Relaxed structures: amorphous As46Ge14S40

A learned potential made each cell by melting and quenching, and DFT then relaxed it at 0 K.

A cell of the glass, with its volume free (As46Ge14S40), relaxed in r2SCAN+rVV10:
100
Lattice="13.8295 0 0 0 13.8295 0 0 0 13.8295" pbc="T T T"
S 8.212 12.162 0.077
S 12.054 3.435 0.152
As 6.001 4.455 0.208
S 7.786 8.097 0.67
S 3.817 7.605 0.756
S 10.739 0.073 0.949
As 1.66 11.213 0.936
As 8.307 4.886 1.005
S 11.147 9.341 1.078
S 8.55 2.633 1.307
Ge 10.734 2.268 1.523
As 13.703 12.99 1.485
As 6.091 0.278 1.662
As 0.429 5.563 1.929
As 4.171 12.544 2.03
S 11.059 6.03 2.228
As 1.759 0.715 2.274
S 4.953 2.075 2.331
As 2.715 4.48 2.251
As 5.316 10.401 2.559
S 0.754 7.65 2.727
Ge 3.006 7.696 2.848
Ge 8.504 8.621 2.774
As 10.904 8.117 2.971
S 8.645 10.84 3.081
S 11.429 2.655 3.564
As 1.385 2.934 3.736
As 7.517 13.687 3.76
S 3.542 5.801 3.888
S 3.652 9.57 3.903
S 6.786 7.899 3.994
Ge 10.787 4.808 4.259
Ge 4.582 1.349 4.425
As 6.815 11.33 4.368
S 0.562 11.584 4.391
As 3.946 12.816 4.457
S 8.395 4.615 4.551
As 1.612 13.565 4.57
S 11.075 12.169 5.095
S 6.647 1.237 5.294
S 2.979 2.63 5.353
Ge 7.638 6.449 5.47
As 10.489 10.134 5.852
S 12.568 6.853 6.142
As 13.087 12.221 6.149
S 5.659 5.97 6.457
As 13.054 3.423 6.807
S 2.23 7.802 6.771
As 12.834 9.818 6.757
As 11.349 5.216 7.046
S 8.999 7.368 7.009
S 6.022 9.76 7.379
S 2.444 11.185 7.357
Ge 0.425 6.722 7.622
S 0.967 4.529 7.725
S 9.332 10.953 7.672
As 0.937 0.829 8.104
Ge 8.091 9.164 8.066
S 4.889 3.229 8.363
As 2.421 9.221 8.505
S 4.224 13.729 8.511
As 5.936 6.404 8.613
As 11.718 2.499 8.717
As 3.824 5.154 8.916
S 12.729 0.508 9.042
As 4.877 8.853 9.063
As 12.115 9.5 9.126
As 2.247 12.692 9.067
As 11.471 5.952 9.492
Ge 3.886 1.763 9.713
As 13.422 7.46 9.798
S 1.662 1.936 9.957
S 8.139 8.362 10.19
As 13.373 11.408 10.172
S 6.669 12.138 10.318
As 12.626 3.993 10.487
As 4.818 10.934 10.729
As 7.469 4.69 10.857
S 2.758 7.333 11.277
As 9.446 9.847 11.322
S 10.514 13.157 11.318
Ge 3.976 5.421 11.361
As 1.442 10.477 11.414
As 4.417 2.003 12.109
As 10.891 3.078 12.067
Ge 7.524 11.07 12.117
As 6.732 2.77 12.336
As 6.1 6.194 12.272
As 12.121 11.866 12.284
S 2.959 3.735 12.445
Ge 9.322 4.939 12.532
S 10.701 6.717 12.492
S 5.6 9.997 12.61
As 2.045 12.539 12.677
As 13.69 13.721 12.911
As 9.284 0.176 13.025
Ge 1.92 7.635 13.365
Ge 9.688 8.478 13.393
As 0.334 9.513 13.387
S 0.617 5.832 13.514

A cell of the glass, with its volume free (As46Ge14S40), relaxed in r2SCAN+rVV10:
100
Lattice="14.0391 0 0 0 14.0391 0 0 0 14.0391" pbc="T T T"
As 8.765 12.436 0.074
Ge 5.037 13.699 0.346
As 0.268 5.792 0.599
As 2.604 13.767 0.744
S 6.33 1.456 0.812
S 12.042 5.937 0.814
S 4.051 6.139 0.83
S 0.919 7.974 0.935
As 11.727 10.31 1.173
As 12.56 2.113 1.349
Ge 12.474 12.634 1.466
As 10.836 0.395 1.636
S 5.893 12.032 1.579
As 2.342 1.852 1.913
As 9.666 10.246 2.563
As 0.462 4.816 2.889
As 0.142 1.313 3.066
S 13.979 13.075 3.086
As 10.02 7.92 3.455
S 12.267 7.976 3.664
Ge 5.364 12.466 3.711
As 12.422 5.718 3.838
As 2.349 6.069 3.942
S 5.018 0.573 4.123
S 10.604 11.491 4.208
As 3.113 11.665 4.234
S 5.466 4.17 4.488
S 11.359 2.75 4.569
As 3.255 3.948 4.95
S 6.886 11.259 4.892
S 8.778 0.46 5.049
As 2.984 0.009 5.083
As 11.076 0.595 5.097
S 0.981 8.992 5.098
Ge 8.804 12.291 5.326
As 9.346 8.84 5.68
As 13.446 5.423 6.038
As 1.381 6.979 6.039
Ge 6.256 3.648 6.503
As 7.814 7.006 6.46
As 3.679 11.121 6.597
S 8.485 3.733 6.702
S 13.81 1.648 6.824
As 11.66 2.315 6.791
As 11.559 8.507 6.758
S 13.891 11.936 6.8
S 6.122 8.499 6.878
Ge 1.361 10.268 6.932
S 11.58 6.262 6.991
S 3.449 13.3 7.173
S 6.062 1.563 7.307
As 3.153 4.655 7.396
S 9.406 11.738 7.444
S 5.272 5.062 7.923
As 8.184 1.859 8.016
S 2.928 2.485 8.012
Ge 0.748 2.834 8.489
As 7.439 11.406 8.499
S 8.379 7.057 8.643
S 0.111 4.805 8.899
As 1.012 8.814 8.875
As 6.896 8.788 8.979
As 13.553 12.42 8.988
As 10.837 9.038 9.139
Ge 13.03 10.056 9.532
As 7.802 3.347 9.984
As 10.266 3.722 9.951
S 4.284 10.295 10.03
S 1.561 12.346 9.964
As 11.684 6.903 10.077
S 11.116 1.583 10.186
S 8.381 12.425 10.314
S 0.797 1.559 10.363
As 2.047 10.219 10.657
As 4.737 6.908 11.129
Ge 12.961 2.186 11.302
S 7.558 1.653 11.455
S 2.546 6.884 11.7
As 9.888 6.567 11.783
S 13.27 9.93 11.803
As 13.239 7.655 11.907
Ge 5.008 9.234 11.889
S 12.749 4.278 12.025
As 11.531 12.757 12.078
S 4.441 3.465 12.223
Ge 7.268 11.981 12.213
As 10.472 4.223 12.342
S 7.139 9.709 12.3
S 5.225 12.946 12.273
Ge 6.391 2.713 13.008
Ge 5.171 5.436 13.053
As 10.412 10.815 13.141
As 10.075 0.36 13.321
As 13.631 12.745 13.326
As 13.653 1.118 13.444
As 2.008 1.777 13.519
As 11.348 7.626 13.506
S 7.215 4.709 13.662
S 3.765 9.681 13.705
Ge 2.791 7.679 13.807

A cell of the glass, with its volume free (As46Ge14S40), relaxed in r2SCAN+rVV10:
100
Lattice="13.717 0 0 0 13.717 0 0 0 13.717" pbc="T T T"
S 1.444 5.273 0.054
As 7.096 9.488 0.179
As 2.666 12.294 0.228
S 3.978 7.85 0.419
S 1.647 0.634 0.463
S 12.16 3.124 0.571
As 10.182 4.064 0.671
S 12.311 12.525 0.981
As 9.074 10.599 1.268
S 4.951 4.801 1.428
As 0.1 9.493 1.407
As 7.621 7.502 1.531
As 8.725 2.359 1.985
S 8.017 12.495 1.984
Ge 5.262 6.969 2.072
As 0.443 11.795 2.276
As 2.149 2.747 2.646
As 10.333 5.688 2.585
Ge 12.201 2.671 2.829
S 3.822 13.239 2.942
S 10.41 1.322 3.019
As 11.852 9.447 3.017
As 8.693 9.026 3.192
As 8.263 4.436 3.299
As 0.39 1.308 3.566
S 1.885 6.642 3.556
S 12.029 4.73 3.706
As 4.091 1.564 3.776
S 2.241 10.13 3.818
S 6.465 10.091 3.91
Ge 7.668 12.086 4.133
As 12.66 11.489 4.2
Ge 2.154 4.532 4.322
Ge 4.005 6.935 4.266
Ge 3.955 11.618 4.65
As 13.027 8.05 4.778
S 7.237 6.822 4.867
S 4.22 4.891 5.14
S 9.503 11.345 5.112
S 6.805 0.055 5.165
As 0.655 10.11 5.441
As 8.968 3.781 5.542
Ge 6.375 8.691 5.775
Ge 2.898 1.112 5.915
As 0.486 1.864 5.98
S 0.761 4.093 6.038
As 6.602 3.148 6.135
S 4.221 8.36 6.06
S 11.461 8.289 6.426
S 2.839 12.679 6.411
As 9.705 13.153 6.517
As 8.425 5.988 6.64
As 11.63 6.134 7.187
S 7.836 9.15 7.354
S 11.522 12.091 7.402
As 6.235 12.442 7.38
S 3.986 2.218 7.551
As 6.302 5.119 7.658
S 1.486 7.151 7.658
As 7.571 1.908 8.024
S 8.383 12.457 8.197
As 5.43 0.8 8.639
As 13.638 5.917 8.676
S 3.082 10.326 8.846
S 11.088 1.727 9.084
Ge 11.954 13.376 9.144
Ge 1.515 8.797 9.18
S 0.425 13.147 9.169
As 10.552 6.779 9.387
Ge 6.989 9.637 9.396
As 7.424 3.904 9.52
S 13.145 9.499 9.471
S 5.934 11.53 9.68
S 5.595 8.06 10.066
As 12.707 7.503 10.436
S 2.237 4.47 10.502
S 8.982 9.641 10.458
S 10.984 4.84 10.605
As 5.361 3.143 10.691
As 3.986 9.605 10.804
As 2.996 0.778 10.968
As 7.888 0.757 10.962
As 4.216 5.329 11.127
S 2.317 8.041 11.14
S 10.986 12.839 11.102
As 10.349 1.315 11.219
As 0.67 13.676 11.389
S 7.736 6.258 11.804
As 1.203 11.397 12.146
Ge 8.473 8.386 12.231
As 4.339 12.826 12.18
As 1.142 3.627 12.285
Ge 9.828 5.661 12.333
As 6.888 2.472 12.481
S 7.873 13.117 12.787
As 2.979 2.072 13.047
S 10.506 7.679 13.047
As 12.72 10.822 13.291
Ge 3.644 5.699 13.533
As 5.978 0.422 13.611

A cell of the glass, with its volume free (As46Ge14S40), relaxed in r2SCAN+rVV10:
100
Lattice="13.7794 0 0 0 13.7794 0 0 0 13.7794" pbc="T T T"
As 12.085 10.393 0.181
S 10.623 13.245 0.418
As 10.667 1.676 0.509
S 2.493 13.396 0.836
As 10.935 8.211 1.008
S 5.919 12.016 1.101
As 12.819 6.598 1.339
As 7.602 3.026 1.506
S 2.927 10.033 1.688
As 6.695 9.977 1.69
S 13.36 10.975 1.997
Ge 3.841 12.025 1.955
As 2.419 1.506 2.064
As 7.201 5.349 2.204
As 4.601 8.648 2.187
S 4.978 5.231 2.372
S 5.951 1.891 2.528
As 0.016 1.267 2.767
As 11.518 4.962 2.802
S 10.474 8.989 3.064
As 4.565 3.378 3.564
Ge 12.489 9.754 3.641
Ge 13.371 3.498 3.714
S 1.322 4.972 3.843
S 0.485 8.38 3.802
As 8.806 13.415 3.793
S 4.117 12.601 4.1
S 9.443 3.149 4.311
As 11.218 13.399 4.258
As 3.005 0.721 4.405
Ge 7.904 4.681 4.471
As 0.631 0.013 4.803
S 11.649 6.036 4.788
Ge 0.039 6.495 4.9
S 6.74 7.784 4.92
As 7.688 11.605 5.154
As 11.606 11.315 5.399
S 3.295 7.957 5.461
As 5.885 3.635 5.612
As 8.685 6.738 5.608
As 8.275 1.169 5.714
S 12.745 3.146 5.867
As 4.06 4.994 6.412
As 9.564 10.605 6.499
Ge 5.268 7.995 6.578
S 6.988 13.141 6.619
As 10.53 0.712 6.673
As 0.191 1.53 6.76
S 2.196 2.744 7.02
S 0.33 6.527 7.099
Ge 2.043 7.959 7.337
S 5.29 10.135 7.276
S 8.113 5.455 7.361
S 1.247 10.068 7.447
As 12.553 12.048 7.591
As 10.119 12.442 8.062
As 3.956 13.049 8.137
As 5.2 6.209 8.255
As 13.062 9.793 8.543
Ge 3.283 1.583 8.631
As 9.499 2.291 8.656
S 11.045 3.958 8.821
S 7.725 8.625 8.898
Ge 9.496 5.498 9.138
As 1.698 12.831 9.248
S 4.992 2.895 9.286
As 3.269 7.314 9.371
As 5.821 9.754 9.444
As 2.05 5.151 9.715
As 7.059 11.87 9.71
As 6.524 1.306 9.871
S 10.62 7.21 10.014
S 1.918 1.057 10.327
S 10.179 1.058 10.412
S 7.729 4.828 10.355
As 5.044 13.149 10.368
S 0.218 6.175 10.493
Ge 8.917 8.447 10.764
Ge 13.675 10.78 10.811
S 2.09 11.314 10.875
S 12.489 12.661 10.967
S 9.792 10.402 11.368
S 13.05 2.861 11.538
S 3.165 4.481 11.651
As 7.919 11.5 12.021
As 9.276 2.038 12.2
As 8.666 4.472 12.342
Ge 13.664 4.874 12.285
As 6.922 1.256 12.385
S 4.62 9.181 12.395
S 7.857 7.634 12.544
S 13.371 9.267 12.472
Ge 6.737 9.537 13.036
As 6.46 3.575 13.133
S 11.835 5.595 13.326
Ge 12.814 12.99 13.265
As 13.055 1.849 13.543
As 2.064 4.916 13.531
As 4.482 7.363 13.743
S 2.233 7.188 13.753

A cell of the glass, with its volume free (As46Ge14S40), relaxed in r2SCAN+rVV10:
100
Lattice="13.6813 0 0 0 13.6813 0 0 0 13.6813" pbc="T T T"
S 8.297 9.426 0.431
As 3.034 3.071 0.476
S 12.936 6.451 0.485
Ge 6.306 10.447 0.584
S 4.617 1.484 0.743
S 9.788 12.303 0.791
S 13.577 12.537 0.993
S 9.325 6.047 1.33
S 1.483 1.694 1.417
S 9.589 2.444 1.364
As 4.477 9.112 1.527
S 11.532 9.302 1.528
Ge 11.701 11.533 1.673
S 6.336 12.361 1.829
As 5.807 7.058 2.004
Ge 8.122 7.848 1.971
As 0.136 3.322 2.206
As 6.899 4.472 2.559
As 7.874 1.77 2.74
As 10.859 5.906 2.978
S 4.773 3.86 3.238
As 3.036 12.385 3.175
S 2.417 6.551 3.403
As 12.319 1.757 3.45
S 0.472 9.17 3.505
As 9.284 13.417 3.527
As 7.533 11.639 3.648
As 4.232 10.228 3.795
Ge 10.764 3.603 3.945
S 8.958 8.598 3.93
S 11.647 11.786 3.943
As 4.721 0.24 4.265
As 1.428 3.598 4.326
Ge 2.441 8.629 4.395
Ge 4.221 5.621 4.533
As 0.284 5.773 4.519
As 5.846 7.396 4.462
Ge 13.62 10.997 4.66
As 7.358 5.406 4.833
S 1.427 12.683 4.763
As 8.658 2.69 4.923
As 9.511 6.671 4.926
S 9.487 0.661 5.607
As 6.304 12.577 5.597
As 13.337 2.449 5.671
S 12.06 4.381 5.801
As 3.472 1.313 6.114
As 5.337 3.048 6.118
As 5.31 10.447 6.342
As 12.487 8.317 6.408
S 3.865 4.797 6.585
S 2.483 8.089 6.568
As 0.742 6.689 6.833
S 13.379 10.372 6.814
As 9.378 11.664 7.24
As 3.244 11.439 7.323
S 8.567 9.599 7.867
S 9.785 3.453 8.014
S 6.267 2.538 8.14
S 7.405 6.285 8.113
As 4.183 13.624 8.054
As 11.615 0.443 8.239
S 11.369 7.997 8.329
Ge 7.76 4.159 8.629
As 7.598 12.847 8.57
As 6.679 10.496 8.738
S 2.183 0.281 9.111
As 9.6 1.516 9.227
As 10.953 11.854 9.172
S 3.569 10.675 9.477
S 12.922 1.639 9.67
As 2.279 4.027 10.077
S 1.114 7.835 10.089
As 4.69 4.467 10.157
Ge 12.589 7.642 10.175
As 7.942 6.743 10.35
Ge 2.242 12.19 10.473
As 8.957 12.408 10.645
S 11.958 5.567 10.735
S 7.878 4.473 10.872
S 0.11 11.637 10.87
As 11.21 2.405 10.966
As 7.716 10.217 11.024
As 4.849 2.164 11.082
S 6.016 7.491 11.244
Ge 1.633 5.994 11.337
S 11.59 9.028 11.658
As 2.485 2.25 11.853
S 5.96 11.106 12.138
As 7.558 0.694 12.222
As 5.091 5.638 12.314
S 11.494 0.714 12.419
As 13.324 5.056 12.431
S 2.856 12.361 12.648
S 3.142 6.593 12.888
Ge 0.851 11.432 12.973
As 6.207 2.554 13.156
Ge 9.552 0.754 13.523
Ge 12.753 8.571 13.5
S 1.171 9.306 13.528

A cell of the glass, with its volume free (As46Ge14S40), relaxed in r2SCAN+rVV10:
100
Lattice="13.7642 0 0 0 13.7642 0 0 0 13.7642" pbc="T T T"
As 9.735 11.332 0.006
S 13.678 7.911 0.281
S 6.169 11.041 0.388
S 0.038 4.164 0.535
As 0.361 0.758 0.622
S 7.803 7.996 0.681
Ge 2.137 8.168 0.721
As 8.843 1.673 0.934
Ge 1.768 2.756 0.897
S 10.12 5.125 0.976
Ge 7.989 5.832 1.194
As 5.481 0.316 1.331
As 2.201 13.141 1.491
S 7.648 13.719 1.888
S 0.876 11.434 2.112
As 5.478 2.607 2.369
S 12.913 0.952 2.529
As 8.059 9.215 2.543
S 3.965 6.199 2.691
As 3.075 2.939 3.02
As 10.777 11.778 3.084
As 2.69 8.032 3.153
Ge 13.068 12.574 3.215
S 7.482 5.367 3.332
As 13.14 5.766 3.608
As 2.387 0.642 3.683
As 11.654 9.516 3.667
As 4.701 13.655 3.695
S 6.16 8.861 3.758
Ge 5.764 6.687 3.919
As 9.732 7.914 3.863
S 0.294 3.773 4.134
S 0.901 7.327 4.36
S 4.522 11.64 4.549
As 5.858 1.808 4.744
As 8.262 1.136 4.879
As 8.079 12.454 5.2
S 0.01 12.813 5.331
As 10.215 4.322 5.515
As 10.547 12.497 5.457
As 11.886 6.154 5.79
As 8.929 9.245 5.777
S 5.686 5.719 5.939
As 1.122 10.906 5.856
As 1.324 4.46 6.055
As 11.237 10.125 6.06
As 11.851 2.605 6.34
As 3.139 12.111 6.429
S 3.423 8.546 6.641
S 1.956 2.443 6.901
As 6.251 10.285 7.013
Ge 8.243 1.67 7.304
As 13.008 4.597 7.381
S 8.627 7.692 7.351
Ge 4.56 6.83 7.51
As 3.959 3.275 7.609
As 7.79 12.152 7.678
S 7.41 3.691 7.829
As 9.522 4.498 7.963
As 3.987 10.355 7.992
S 6.657 0.27 8.153
As 0.284 8.275 8.21
As 13.055 11.64 8.169
S 0.057 0.009 8.305
As 10.441 2.199 8.386
S 3.263 5.254 8.529
S 11.884 8.033 8.767
As 7.306 8.921 8.829
S 5.74 7.359 9.316
S 0.802 10.261 9.334
S 11.418 11.602 9.839
S 3.482 0.194 9.888
As 4.299 2.272 9.921
Ge 1.264 0.366 10.124
As 1.545 7.475 10.27
S 0.65 2.412 10.713
As 13.654 5.725 10.842
S 5.363 10.708 10.92
Ge 12.253 7.743 10.967
As 2.544 3.483 11.216
S 8.183 2.813 11.295
As 8.168 5.079 11.449
As 0.328 9.319 11.536
Ge 12.271 12.559 11.633
S 7.639 13.603 11.61
S 0.773 12.616 11.677
S 8.925 10.456 11.848
S 11.303 0.766 11.99
Ge 6.972 11.523 12.146
S 10.366 7.569 12.164
As 10.426 5.321 12.526
Ge 5.061 9.271 12.902
Ge 9.436 13.74 12.996
S 3.347 2.474 13.084
Ge 0.662 5.952 13.129
As 6.972 2.419 13.186
As 6.519 4.891 13.283
S 2.855 6.334 13.347
S 11.95 11.234 13.427
S 2.903 10.03 13.627
